Relaxed structures: P63mc CuI(10-10) on I-42d CuInSe2(110)

5 cells of CuI(10-10) on 3 of CuInSe2(110), with [0001] along [1-11]; the film is strained by +2.0% and −4.8% in the plane and +1.8% along its normal. The learned potential PET-MAD placed the film on the substrate, for up to three pairs of terminations. DFT then relaxed up to 6 Å on each side of the interface, with the rest of the substrate held and the rest of the film rigid, and the same atoms of each slab alone.

The interface (83 Cu, 50 I, 33 In and 66 Se atoms), relaxed in r2SCAN+rVV10:
232
Lattice="7.1032 0 0 -0.067 20.0671 0 0 0 53.76" pbc="T T F"
Se 2.552 0.927 7.081
Se 0.162 7.616 7.081
Se 4.876 14.305 7.081
Se 4.715 4.078 7.248
Se 2.325 10.767 7.248
Se 7.038 17.456 7.248
Cu 2.667 3.074 7.969
In 5.195 6.515 7.952
Cu 0.277 9.763 7.969
In 2.805 13.204 7.952
Cu 4.99 16.452 7.969
In 0.415 19.893 7.952
Cu 3.309 0.126 9.19
Cu 0.919 6.815 9.19
Cu 5.632 13.504 9.19
Se 1.193 4.343 9.293
Se 5.906 11.032 9.293
Se 3.516 17.721 9.293
In 5.916 3.265 9.395
In 3.526 9.954 9.395
In 1.136 16.643 9.395
Se 5.732 0.689 9.525
Se 3.342 7.378 9.525
Se 0.952 14.067 9.525
Se 2.285 0.762 11.294
Se 6.998 7.451 11.294
Se 4.608 14.14 11.294
In 2.359 3.377 11.417
Cu 4.705 6.684 11.4
In -0.031 10.066 11.417
Cu 2.314 13.372 11.4
In 4.682 16.756 11.417
Cu 7.028 20.061 11.4
Se 4.801 4.273 11.551
Se 2.411 10.962 11.551
Se 0.021 17.651 11.551
Se 5.988 0.937 13.342
Se 3.598 7.626 13.342
Se 1.207 14.315 13.342
In 3.552 0 13.465
Cu 5.908 3.345 13.465
In 1.161 6.689 13.465
Cu 3.518 10.034 13.465
In 5.875 13.378 13.465
Cu 1.128 16.723 13.465
Se 1.099 4.08 13.589
Se 5.812 10.769 13.589
Se 3.422 17.458 13.589
Se 4.65 4.08 15.387
Se 2.26 10.769 15.387
Se 6.973 17.458 15.387
In 0 0 15.511
Cu 2.357 3.345 15.511
In 4.713 6.689 15.511
Cu -0.034 10.034 15.511
In 2.323 13.378 15.511
Cu 4.68 16.723 15.511
Se 2.436 0.937 15.634
Se 0.046 7.626 15.634
Se 4.759 14.315 15.634
Se 1.241 4.282 17.433
Se 5.954 10.971 17.433
Se 3.564 17.66 17.433
Cu 3.552 0 17.557
In 5.908 3.345 17.557
Cu 1.161 6.689 17.557
In 3.518 10.034 17.557
Cu 5.875 13.378 17.557
In 1.128 16.723 17.557
Se 5.845 0.735 17.68
Se 3.455 7.424 17.68
Se 1.065 14.113 17.68
Se 2.294 0.735 19.479
Se 7.007 7.424 19.479
Se 4.617 14.113 19.479
Cu 0 0 19.602
In 2.357 3.345 19.602
Cu 4.713 6.689 19.602
In -0.034 10.034 19.602
Cu 2.323 13.378 19.602
In 4.68 16.723 19.602
Se 4.793 4.282 19.726
Se 2.403 10.971 19.726
Se 0.012 17.66 19.726
Se 5.988 0.937 21.524
Se 3.598 7.626 21.524
Se 1.207 14.315 21.524
In 3.552 0 21.648
Cu 5.908 3.345 21.648
In 1.161 6.689 21.648
Cu 3.518 10.034 21.648
In 5.875 13.378 21.648
Cu 1.128 16.723 21.648
Se 1.099 4.08 21.771
Se 5.812 10.769 21.771
Se 3.422 17.458 21.771
Se 2.244 10.835 23.493
Se 4.665 4.093 23.555
Se 6.946 17.439 23.583
Cu 2.361 3.387 23.718
In 4.707 6.692 23.69
Cu -0.03 10.052 23.709
In 2.335 13.446 23.74
Cu 4.653 16.694 23.697
In 7.027 20.045 23.671
Se 2.399 0.963 23.76
Se 0.037 7.639 23.822
Se 4.814 14.298 23.86
In 3.575 10.096 25.599
Se 6.004 11.053 25.615
Se 3.456 17.59 25.587
Se 5.691 0.757 25.716
In 5.971 3.352 25.7
Se 1.287 4.324 25.661
Cu 3.322 19.982 25.67
Cu 1.122 6.724 25.794
Se 3.396 7.479 25.802
Cu 5.97 13.45 25.821
In 0.988 16.742 25.838
Se 1.197 14.151 26.002
Cu 0.181 19.992 27.101
Cu 4.894 6.396 27.25
In 2.625 2.994 27.49
Se 2.377 0.495 27.692
Se 6.929 7.477 27.651
Se 2.502 11.018 27.702
Cu 2.774 13.362 27.659
In 4.497 16.573 27.748
In 0.065 10.07 27.771
Se 4.908 4.159 27.911
Se 5.037 14.065 27.947
Se 6.795 17.807 27.907
Cu 0.361 7.318 29.896
Cu 6.34 13.85 29.916
I 2.758 17.736 30.145
I 2.351 5.654 30.193
Cu 0.105 17.532 30.238
I 1.964 13.777 30.293
Cu 6.856 9.695 30.498
I 2.277 9.614 30.818
I 2.369 1.822 30.899
I 5.737 11.779 31.516
I 6.046 19.631 31.545
I 5.949 3.935 31.631
Cu 3.27 15.647 31.599
Cu 3.128 11.904 31.65
I 5.922 15.764 31.688
Cu 3.47 19.752 31.685
Cu 3.26 7.418 31.786
I 5.837 7.699 31.845
Cu 3.426 3.967 31.892
Cu 0.11 1.797 32.132
Cu 6.808 11.763 33.941
Cu 6.91 3.669 33.969
I 2.412 15.76 34.045
Cu 6.924 19.875 33.968
I 2.328 11.775 34.13
Cu 6.933 15.767 34.085
I 2.425 19.737 34.093
I 2.387 3.751 34.233
I 2.402 7.712 34.19
Cu 6.962 7.732 34.152
Cu 3.421 1.718 35.412
I 6.002 1.716 35.416
Cu 3.408 5.731 35.412
I 5.988 5.729 35.416
Cu 3.394 9.745 35.412
I 5.975 9.743 35.416
Cu 3.381 13.758 35.412
I 5.961 13.756 35.416
Cu 3.368 17.772 35.412
I 5.948 17.77 35.416
I 2.451 1.712 37.809
Cu 6.976 1.721 37.814
I 2.438 5.725 37.809
Cu 6.963 5.735 37.814
I 2.425 9.739 37.809
Cu 6.95 9.748 37.814
I 2.411 13.752 37.809
Cu 6.936 13.762 37.814
I 2.398 17.765 37.809
Cu 6.923 17.775 37.814
Cu 3.415 3.725 39.13
I 5.995 3.723 39.135
Cu 3.401 7.738 39.13
I 5.981 7.736 39.135
I 5.968 11.749 39.135
Cu 3.388 11.752 39.13
Cu 3.374 15.765 39.13
I 5.955 15.763 39.135
Cu 3.361 19.778 39.13
I 5.941 19.776 39.135
I 2.445 3.718 41.527
Cu 6.97 3.728 41.532
I 2.431 7.732 41.527
Cu 6.956 7.742 41.532
I 2.418 11.745 41.527
Cu 6.943 11.755 41.532
I 2.405 15.759 41.527
Cu 6.93 15.768 41.532
I 2.391 19.772 41.527
Cu 6.916 19.782 41.532
I 5.937 1.715 42.786
I 5.924 5.729 42.786
I 5.91 9.742 42.786
I 5.897 13.755 42.786
I 5.883 17.769 42.786
Cu 3.35 1.665 43.042
Cu 3.337 5.679 43.042
Cu 3.324 9.692 43.042
Cu 3.31 13.706 43.042
Cu 3.297 17.719 43.042
Cu 3.772 0.152 45.253
Cu 6.561 1.802 45.269
I 2.157 2.094 45.269
Cu 3.758 4.166 45.253
Cu 6.548 5.816 45.269
I 2.144 6.107 45.269
Cu 3.745 8.179 45.253
Cu 6.534 9.829 45.269
I 2.131 10.121 45.269
Cu 3.732 12.193 45.253
Cu 6.521 13.843 45.269
I 2.117 14.134 45.269
Cu 3.718 16.206 45.253
Cu 6.508 17.856 45.269
I 2.104 18.148 45.269
I 5.808 3.811 46.661
I 5.794 7.824 46.661
I 5.781 11.838 46.661
I 5.767 15.851 46.661
I 5.754 19.865 46.661

The strained slab of P63mc CuI(10-10) alone (50 Cu and 50 I atoms), relaxed in r2SCAN+rVV10:
100
Lattice="7.1032 0 0 -0.067 20.0671 0 0 0 30.24" pbc="T T F"
I 2.132 1.776 6.972
I 2.106 9.751 6.976
I 2.097 13.823 6.97
I 2.087 17.77 6.973
I 2.166 5.76 7.122
I 5.726 3.727 8.241
I 5.705 7.79 8.242
Cu 7.085 1.537 8.31
Cu 3.13 3.713 8.326
Cu 3.105 7.816 8.328
Cu 7.048 9.985 8.293
Cu -0.042 13.62 8.338
Cu 3.067 15.797 8.308
I 5.681 15.796 8.259
Cu -0.06 17.983 8.323
I 5.296 11.802 8.352
I 5.266 19.785 8.353
Cu 1.624 11.791 8.457
Cu 1.608 19.805 8.457
Cu 0.14 5.767 8.681
Cu 6.886 11.788 10.357
Cu 6.858 19.805 10.356
Cu 6.9 3.794 10.529
Cu 6.884 7.727 10.529
Cu 6.844 15.791 10.556
I 2.374 3.746 10.785
I 2.358 7.77 10.788
I 2.325 15.792 10.764
I 2.311 11.779 10.905
I 2.282 19.804 10.909
Cu 3.434 1.747 12.027
I 6.014 1.745 12.031
Cu 3.42 5.761 12.027
I 6 5.759 12.031
Cu 3.407 9.774 12.027
I 5.987 9.772 12.031
Cu 3.393 13.788 12.027
I 5.974 13.786 12.031
Cu 3.38 17.801 12.027
I 5.96 17.799 12.031
I 2.464 1.741 14.424
Cu 6.989 1.751 14.428
I 2.45 5.754 14.424
Cu 6.975 5.764 14.428
I 2.437 9.768 14.424
Cu 6.962 9.778 14.428
I 2.424 13.781 14.424
Cu 6.949 13.791 14.428
I 2.41 17.795 14.424
Cu 6.935 17.805 14.428
Cu 3.427 3.754 15.745
I 6.007 3.752 15.749
Cu 3.413 7.768 15.745
I 5.994 7.765 15.749
Cu 3.4 11.781 15.745
I 5.98 11.779 15.749
Cu 3.387 15.794 15.745
I 5.967 15.792 15.749
Cu 3.373 19.808 15.745
I 5.954 19.806 15.749
I 2.457 3.748 18.142
Cu 6.982 3.758 18.146
I 2.444 7.761 18.142
Cu 6.969 7.771 18.146
I 2.43 11.775 18.142
Cu 6.955 11.784 18.146
I 2.417 15.788 18.142
Cu 6.942 15.798 18.146
I 2.403 19.802 18.142
Cu 6.928 19.811 18.146
I 5.949 1.745 19.401
I 5.936 5.758 19.401
I 5.922 9.771 19.401
I 5.909 13.785 19.401
I 5.896 17.798 19.401
Cu 3.363 1.695 19.657
Cu 3.349 5.708 19.657
Cu 3.336 9.722 19.657
Cu 3.322 13.735 19.657
Cu 3.309 17.748 19.657
Cu 3.784 0.182 21.867
Cu 6.574 1.832 21.884
I 2.17 2.123 21.884
Cu 3.771 4.195 21.867
Cu 6.56 5.845 21.884
I 2.156 6.137 21.884
Cu 3.757 8.209 21.867
Cu 6.547 9.859 21.884
I 2.143 10.15 21.884
Cu 3.744 12.222 21.867
Cu 6.533 13.872 21.884
I 2.129 14.164 21.884
Cu 3.731 16.235 21.867
Cu 6.52 17.886 21.884
I 2.116 18.177 21.884
I 5.82 3.84 23.276
I 5.806 7.854 23.276
I 5.793 11.867 23.276
I 5.78 15.881 23.276
I 5.766 19.894 23.276
